Relaxed crystal structures

NpMoB4 (Cmmm), relaxed in r2SCAN:
{"group": "Cmmm", "cell": {"a": 7.358, "b": 9.468, "c": 3.679}, "sites": [["Np", "4i", 0, 0.3027, 0], ["Mo", "4g", 0.173, 0, 0], ["B", "4j", 0, 0.0923, 0.5], ["B", "4h", 0.3775, 0, 0.5], ["B", "8q", 0.2247, 0.1582, 0.5]]}

UNpB4 (P6/mmm), relaxed in r2SCAN:
{"group": "P6/mmm", "cell": {"a": 3.107, "c": 8.089}, "sites": [["U", "1a", 0, 0, 0], ["Np", "1b", 0, 0, 0.5], ["B", "4h", "1/3", "2/3", 0.2508]]}

NpNiB4 (Pbam), relaxed in PBEsol:
{"group": "Pbam", "cell": {"a": 5.884, "b": 11.419, "c": 3.309}, "sites": [["Np", "4g", 0.127, 0.1502, 0], ["Ni", "4g", 0.131, 0.4134, 0], ["B", "4h", 0.0268, 0.6927, 0.5], ["B", "4h", 0.1146, 0.5472, 0.5], ["B", "4h", 0.1349, 0.9665, 0.5], ["B", "4h", 0.2166, 0.8132, 0.5]]}

UMoB4 (Cmmm), relaxed in PBEsol:
{"group": "Cmmm", "cell": {"a": 7.281, "b": 9.285, "c": 3.62}, "sites": [["U", "4i", 0, 0.3012, 0], ["Mo", "4g", 0.1821, 0, 0], ["B", "4j", 0, 0.0935, 0.5], ["B", "4h", 0.3805, 0, 0.5], ["B", "8q", 0.2244, 0.1594, 0.5]]}

NpNiB4 (I4/mmm), relaxed in r2SCAN:
{"group": "I4/mmm", "cell": {"a": 7.51, "c": 8.586}, "sites": [["Np", "8f", 0.25, 0.25, 0.25], ["Ni", "8i", 0.2471, 0, 0], ["B", "4e", 0, 0, 0.13], ["B", "4e", 0, 0, 0.3433], ["B", "8h", 0.3809, 0.3809, 0], ["B", "8j", 0.1551, 0.5, 0], ["B", "8g", 0, 0.5, 0.1524]]}

NpNiB4 (P4/mmm), relaxed in r2SCAN:
{"group": "P4/mmm", "cell": {"a": 4.215, "c": 3.362}, "sites": [["Np", "1a", 0, 0, 0], ["Ni", "1c", 0.5, 0.5, 0], ["B", "4o", 0.1993, 0.5, 0.5]]}

NpCoB4 (P4/mmm), relaxed in r2SCAN:
{"group": "P4/mmm", "cell": {"a": 4.208, "c": 3.363}, "sites": [["Np", "1a", 0, 0, 0], ["Co", "1c", 0.5, 0.5, 0], ["B", "4o", 0.2023, 0.5, 0.5]]}
